Relaxed surfaces of Ni3N (P6322)

Miller indices refer to the conventional cell with roughly a = 4.6 Å, c = 4.2 Å. A slab's termination, or an adsorbate's site, needn't be the most stable one. Unless it was free, the lattice is the bulk crystal's, which may come from another functional.

A (0001) slab (8 N and 24 Ni atoms), relaxed in RPBE:
32
Lattice="4.6575 0 0 0 8.0671 0 0 0 22.6577" pbc="T T F"
N 2.332 6.74 7.174
Ni 3.065 5.393 8.064
Ni 0.802 6.725 8.069
Ni 3.115 8.063 8.054
Ni 0.714 1.352 8.198
Ni 3.151 2.752 8.191
Ni 0.833 3.959 8.221
N 2.327 1.383 9.064
N 4.65 5.335 9.086
Ni 1.561 0.018 10.244
Ni 3.911 6.71 10.226
Ni 3.867 1.335 10.261
Ni 1.549 2.692 10.289
Ni 3.861 4.032 10.262
Ni 1.552 5.361 10.255
N 2.341 6.722 11.298
N 4.645 2.688 11.36
Ni 0.777 1.328 12.403
Ni 3.075 2.676 12.432
Ni 0.768 4.051 12.414
Ni 3.119 5.368 12.397
Ni 0.78 6.726 12.368
Ni 3.125 8.065 12.396
N 2.336 1.301 13.572
N 0.001 5.416 13.593
Ni 1.496 7.992 14.437
Ni 1.614 5.385 14.46
Ni 3.836 6.786 14.467
Ni 3.921 1.36 14.593
Ni 1.527 2.691 14.589
Ni 3.872 4.029 14.603
N 4.654 2.707 15.483

A (0001) slab with H added as an adsorbate (1 H, 16 N and 48 Ni atoms), relaxed in RPBE with the first 34 atoms held:
65
Lattice="4.6575 8.0671 0 -4.6575 8.0671 0 0 0 22.6577" pbc="T T F"
N -2.325 6.74 5.924
N 2.332 6.74 5.924
Ni -1.592 5.393 6.814
Ni 3.065 5.393 6.814
Ni -3.856 6.725 6.819
Ni 0.802 6.725 6.819
Ni -1.543 8.063 6.804
Ni 3.115 8.063 6.804
Ni 0.714 1.352 6.948
Ni -1.507 2.752 6.941
Ni 0.714 9.419 6.948
Ni -1.507 10.819 6.941
Ni 0.833 3.959 6.971
Ni 0.833 12.026 6.971
N -0.007 5.335 7.836
N -2.33 9.45 7.814
N 2.327 9.45 7.814
N -0.007 13.402 7.836
Ni 1.549 2.692 9.039
Ni -0.796 4.032 9.012
Ni 1.552 5.361 9.005
Ni -0.746 6.71 8.976
Ni -3.097 8.085 8.994
Ni 1.561 8.085 8.994
Ni -0.79 9.402 9.011
Ni 3.867 9.402 9.011
Ni 1.549 10.759 9.039
Ni -0.796 12.099 9.012
Ni 1.552 13.428 9.005
Ni -0.746 14.777 8.976
N -2.316 6.722 10.048
N 2.341 6.722 10.048
N -0.012 2.688 10.11
N -0.012 10.755 10.11
Ni -3.877 6.727 11.122
Ni 0.777 6.721 11.124
Ni -3.883 9.394 11.144
Ni 0.771 4.05 11.155
Ni -1.536 5.373 11.155
Ni -1.538 8.07 11.151
Ni 3.117 8.068 11.154
Ni 0.78 9.397 11.158
Ni -1.578 10.747 11.193
Ni 3.075 10.745 11.173
Ni 0.768 12.117 11.165
Ni -1.54 13.436 11.151
N -2.323 9.382 12.327
N 2.347 9.372 12.334
N -0.013 5.404 12.352
N 0.001 13.482 12.35
Ni -3.039 5.377 13.21
Ni 1.604 5.386 13.211
Ni -0.815 6.788 13.226
Ni 3.847 6.796 13.216
Ni -3.161 8.001 13.192
Ni 1.497 7.996 13.195
Ni 1.512 2.649 13.334
Ni 1.524 10.757 13.347
Ni -0.791 12.088 13.349
Ni -0.761 1.385 13.359
Ni -0.76 4.03 13.351
Ni -0.731 9.427 13.351
N -0.005 10.777 14.25
N 0.004 2.716 14.422
H 0.015 2.729 15.447

A (0001) slab with H added as an adsorbate (1 H, 16 N and 48 Ni atoms), relaxed in RPBE with the first 34 atoms held:
65
Lattice="4.6575 8.0671 0 -4.6575 8.0671 0 0 0 22.6577" pbc="T T F"
N -2.325 6.74 5.924
N 2.332 6.74 5.924
Ni -1.592 5.393 6.814
Ni 3.065 5.393 6.814
Ni -3.856 6.725 6.819
Ni 0.802 6.725 6.819
Ni -1.543 8.063 6.804
Ni 3.115 8.063 6.804
Ni 0.714 1.352 6.948
Ni -1.507 2.752 6.941
Ni 0.714 9.419 6.948
Ni -1.507 10.819 6.941
Ni 0.833 3.959 6.971
Ni 0.833 12.026 6.971
N -0.007 5.335 7.836
N -2.33 9.45 7.814
N 2.327 9.45 7.814
N -0.007 13.402 7.836
Ni 1.549 2.692 9.039
Ni -0.796 4.032 9.012
Ni 1.552 5.361 9.005
Ni -0.746 6.71 8.976
Ni -3.097 8.085 8.994
Ni 1.561 8.085 8.994
Ni -0.79 9.402 9.011
Ni 3.867 9.402 9.011
Ni 1.549 10.759 9.039
Ni -0.796 12.099 9.012
Ni 1.552 13.428 9.005
Ni -0.746 14.777 8.976
N -2.316 6.722 10.048
N 2.341 6.722 10.048
N -0.012 2.688 10.11
N -0.012 10.755 10.11
Ni -1.537 5.369 11.141
Ni -3.879 6.726 11.11
Ni 0.775 6.722 11.131
Ni -1.532 8.067 11.138
Ni 3.122 8.065 11.145
Ni -1.543 13.436 11.148
Ni 0.77 4.049 11.166
Ni -3.877 9.394 11.168
Ni 0.777 9.397 11.155
Ni -1.581 10.748 11.18
Ni 3.076 10.745 11.18
Ni 0.768 12.122 11.178
N 0 5.408 12.339
N -2.318 9.376 12.314
N 2.337 9.37 12.323
N -0.007 13.487 12.336
Ni -3.061 5.41 13.248
Ni 1.612 5.388 13.214
Ni 3.831 6.795 13.208
Ni -3.124 7.99 13.225
Ni 1.498 7.991 13.188
Ni -0.734 1.362 13.341
Ni 1.528 2.688 13.343
Ni -0.829 6.766 13.255
Ni -0.735 9.437 13.343
Ni 1.525 10.76 13.338
Ni -0.781 4.017 13.351
Ni -0.781 12.1 13.355
H -2.34 6.724 14.098
N 0.002 2.702 14.241
N 0 10.78 14.239
